Relaxed structures: Cm AlGa3N4(010) [wurtzite (11-20)] on R-3m CdCN2(01-12)

1 cell of AlGa3N4(010) on 3 of CdCN2(01-12), with [001] along [01-1-1]; the film is strained by +3.2% and −3.7% in the plane and +0.7% along its normal. The learned potential PET-MAD placed the film on the substrate, for up to three pairs of terminations. DFT then relaxed up to 6 Å on each side of the interface, with the rest of the substrate held and the rest of the film rigid, and the same atoms of each slab alone.

The strained slab of Cm AlGa3N4(010) [wurtzite (11-20)] alone (12 Al, 36 Ga and 48 N atoms), relaxed in r2SCAN+rVV10:
96
Lattice="0 5.2726 0 -10.5986 0 0 0 0 30.72" pbc="T T F"
N -6.557 1.167 6.612
N -1.336 1.197 6.566
N -3.968 4.666 6.615
N -9.282 4.636 6.673
Ga -10.12 1.003 6.812
Al -4.787 0.979 6.837
Ga -7.46 4.842 6.797
Ga -2.148 4.819 6.796
Ga -2.033 2.039 8.149
N -9.287 2.043 8.198
Ga -7.311 2.027 8.153
N -4.016 1.972 8.216
Al -9.956 3.78 8.179
N -6.636 3.808 8.19
Ga -4.673 3.777 8.162
N -1.286 3.806 8.186
Al -4.669 1.148 9.814
Ga -9.98 1.154 9.808
N -6.596 1.171 9.789
N -1.351 1.182 9.781
N -9.33 4.601 9.802
Ga -7.343 4.661 9.802
N -3.997 4.666 9.794
Ga -2.022 4.652 9.804
N -9.293 2.041 11.385
Ga -7.316 2.006 11.378
N -4.025 1.973 11.388
Ga -2.041 2.018 11.377
Al -9.965 3.791 11.384
N -6.646 3.805 11.382
Ga -4.681 3.795 11.38
N -1.293 3.799 11.381
Ga -9.981 1.162 12.971
N -6.594 1.157 12.97
Al -4.667 1.159 12.97
N -1.349 1.165 12.97
N -9.326 4.612 12.971
Ga -2.023 4.64 12.97
Ga -7.342 4.653 12.97
N -4.001 4.678 12.971
N -9.3 2.042 14.562
Ga -7.323 2.004 14.562
N -4.027 1.976 14.562
Ga -2.042 2.017 14.561
Al -9.966 3.795 14.562
N -6.649 3.802 14.561
Ga -4.681 3.799 14.562
N -1.295 3.793 14.562
Ga -9.981 1.162 16.154
N -6.594 1.157 16.153
Al -4.667 1.159 16.154
N -1.349 1.165 16.153
N -9.326 4.612 16.154
Ga -2.023 4.64 16.153
Ga -7.342 4.653 16.153
N -4.001 4.678 16.154
N -9.3 2.042 17.745
Ga -7.323 2.004 17.745
N -4.027 1.976 17.745
Ga -2.042 2.017 17.744
Al -9.966 3.795 17.745
N -6.649 3.802 17.744
Ga -4.681 3.799 17.745
N -1.295 3.793 17.744
Ga -9.981 1.162 19.337
N -6.594 1.157 19.336
Al -4.667 1.159 19.336
N -1.349 1.165 19.336
N -9.326 4.612 19.337
Ga -2.023 4.64 19.336
Ga -7.342 4.653 19.336
N -4.001 4.678 19.337
N -9.303 2.034 20.928
Ga -7.327 2.015 20.905
N -4.032 1.966 20.922
Ga -2.045 2.024 20.91
Al -9.972 3.788 20.903
N -6.654 3.818 20.939
Ga -4.685 3.79 20.905
N -1.302 3.807 20.93
Al -4.66 1.143 22.535
N -6.588 1.173 22.529
N -1.343 1.171 22.526
N -9.319 4.613 22.505
N -3.996 4.678 22.517
Ga -9.976 1.145 22.555
Ga -7.34 4.678 22.566
Ga -2.018 4.663 22.562
Ga -7.453 2.187 23.907
Ga -2.166 2.207 23.912
Al -10.088 3.619 23.876
Ga -4.824 3.634 23.898
N -3.986 1.992 24.047
N -9.269 2.032 24.105
N -6.636 3.836 24.149
N -1.259 3.8 24.098
